Relaxed surfaces of Ti7N6Au2 (P-3m1)

Miller indices refer to the conventional cell with roughly a = 3.0 Å, c = 21.4 Å. A slab's termination, or an adsorbate's site, needn't be the most stable one. Unless it was free, the lattice is the bulk crystal's, which may come from another functional.

A (0001) slab with Au2 beyond the crystal's formula (4 Au, 6 N and 7 Ti atoms), relaxed in r2SCAN:
17
Lattice="3.0035 0 0 -1.5018 2.6011 0 0 0 38.3335" pbc="T T F"
Au 0 1.734 7.437
Au 1.502 0.867 9.789
Ti 0 0 11.939
N 0 1.734 13.046
Ti 1.502 0.867 14.271
N 0 0 15.514
Ti 0 1.734 16.739
N 1.502 0.867 17.942
Ti 0 0 19.167
N 0 1.734 20.392
Ti 1.502 0.867 21.595
N 0 0 22.82
Ti 0 1.734 24.062
N 1.502 0.867 25.288
Ti 0 0 26.395
Au 0 1.734 28.545
Au 1.502 0.867 30.896

A (0001) slab (2 Au, 6 N and 7 Ti atoms), relaxed in r2SCAN:
15
Lattice="3.0035 0 0 -1.5018 2.6011 0 0 0 33.5197" pbc="T T F"
Au 1.502 0.867 7.374
Ti 0 0 9.526
N 0 1.734 10.636
Ti 1.502 0.867 11.865
N 0 0 13.104
Ti 0 1.734 14.329
N 1.502 0.867 15.535
Ti 0 0 16.76
N 0 1.734 17.984
Ti 1.502 0.867 19.19
N 0 0 20.415
Ti 0 1.734 21.655
N 1.502 0.867 22.883
Ti 0 0 23.994
Au 0 1.734 26.146

A (0001) slab with Au2 beyond the crystal's formula (6 Au, 12 N and 14 Ti atoms), relaxed in r2SCAN:
32
Lattice="3.0035 0 0 0 5.2022 0 0 0 38.3335" pbc="T T F"
Au 1.502 4.354 7.607
Au 1.502 0.857 9.802
Au 0 3.429 9.795
Ti 1.502 2.605 11.939
Ti 0 0.009 11.953
N 1.502 4.343 13.049
N 0 1.733 13.051
Ti 1.502 0.872 14.281
Ti 0 3.47 14.273
N 0 0.003 15.517
N 1.502 2.604 15.517
Ti 0 1.736 16.743
Ti 1.502 4.337 16.737
N 1.502 0.867 17.941
N 0 3.469 17.943
Ti 0 0 19.167
Ti 1.502 2.601 19.167
N 0 1.733 20.391
N 1.502 4.335 20.392
Ti 1.502 0.865 21.596
Ti 0 3.466 21.59
N 1.502 2.599 22.817
N 0 5.199 22.817
Ti 0 1.733 24.06
Ti 1.502 4.331 24.053
N 1.502 0.859 25.285
N 0 3.47 25.282
Ti 1.502 2.597 26.395
Ti 0 5.193 26.381
Au 0 1.774 28.539
Au 1.502 4.345 28.531
Au 1.502 0.849 30.726
